Relaxed surfaces of Pt2ZrSn3 (P-4m2)

Miller indices refer to the conventional cell with roughly a = 4.5 Å, c = 12.8 Å. A slab's termination, or an adsorbate's site, needn't be the most stable one. Unless it was free, the lattice is the bulk crystal's, which may come from another functional.

A (001) slab (8 Pt, 12 Sn and 4 Zr atoms), relaxed in RPBE:
24
Lattice="6.4954 0 0 0 6.4954 0 0 0 28.1806" pbc="T T F"
Pt 0 0 8.008
Sn 1.699 1.699 9.184
Sn 4.826 1.67 9.174
Sn 1.67 4.826 9.174
Sn 4.797 4.797 9.184
Pt 3.248 0 10.948
Pt 0 3.248 10.948
Sn 1.615 1.615 12.489
Zr 4.874 1.621 12.466
Zr 1.621 4.874 12.466
Sn 4.88 4.88 12.489
Pt 0 0 14.093
Pt 3.248 3.248 14.088
Zr 1.626 1.626 15.715
Sn 4.863 1.632 15.692
Sn 1.632 4.863 15.692
Zr 4.869 4.869 15.715
Pt 3.248 0 17.233
Pt 0 3.248 17.233
Sn 4.946 1.549 18.996
Sn 1.578 1.578 19.007
Sn 1.549 4.946 18.996
Sn 4.917 4.917 19.007
Pt 3.248 3.248 20.173

A (001) slab with H added as an adsorbate (1 H, 8 Pt, 12 Sn and 4 Zr atoms), relaxed in RPBE with the first 19 atoms held:
25
Lattice="6.4954 0 0 0 6.4954 0 0 0 28.1806" pbc="T T F"
Pt 0 0 6.758
Sn 1.699 1.699 7.934
Sn 4.826 1.67 7.924
Sn 1.67 4.826 7.924
Sn 4.797 4.797 7.934
Pt 3.248 0 9.698
Pt 0 3.248 9.698
Sn 1.615 1.615 11.239
Zr 4.874 1.621 11.216
Zr 1.621 4.874 11.216
Sn 4.88 4.88 11.239
Pt 0 0 12.843
Pt 3.248 3.248 12.838
Sn 4.863 1.632 14.442
Sn 1.632 4.863 14.442
Zr 1.626 1.626 14.465
Zr 4.869 4.869 14.465
Pt 3.248 0 15.983
Pt 0 3.248 15.983
Sn 5.054 5.054 17.578
Sn 1.751 1.751 17.673
Sn 5.128 1.612 17.927
Sn 1.612 5.128 17.927
Pt 3.457 3.457 18.952
H 4.487 4.487 19.718

A (001) slab with H added as an adsorbate (1 H, 8 Pt, 12 Sn and 4 Zr atoms), relaxed in RPBE with the first 19 atoms held:
25
Lattice="6.4954 0 0 0 6.4954 0 0 0 28.1806" pbc="T T F"
Pt 0 0 6.758
Sn 1.699 1.699 7.934
Sn 4.826 1.67 7.924
Sn 1.67 4.826 7.924
Sn 4.797 4.797 7.934
Pt 3.248 0 9.698
Pt 0 3.248 9.698
Sn 1.615 1.615 11.239
Zr 4.874 1.621 11.216
Zr 1.621 4.874 11.216
Sn 4.88 4.88 11.239
Pt 0 0 12.843
Pt 3.248 3.248 12.838
Sn 4.863 1.632 14.442
Sn 1.632 4.863 14.442
Zr 1.626 1.626 14.465
Zr 4.869 4.869 14.465
Pt 3.248 0 15.983
Pt 0 3.248 15.983
Sn 4.965 1.53 17.684
Sn 1.53 4.965 17.684
Sn 1.501 1.501 17.868
Sn 4.995 4.995 17.868
Pt 3.248 3.248 18.778
H 3.248 3.248 20.353
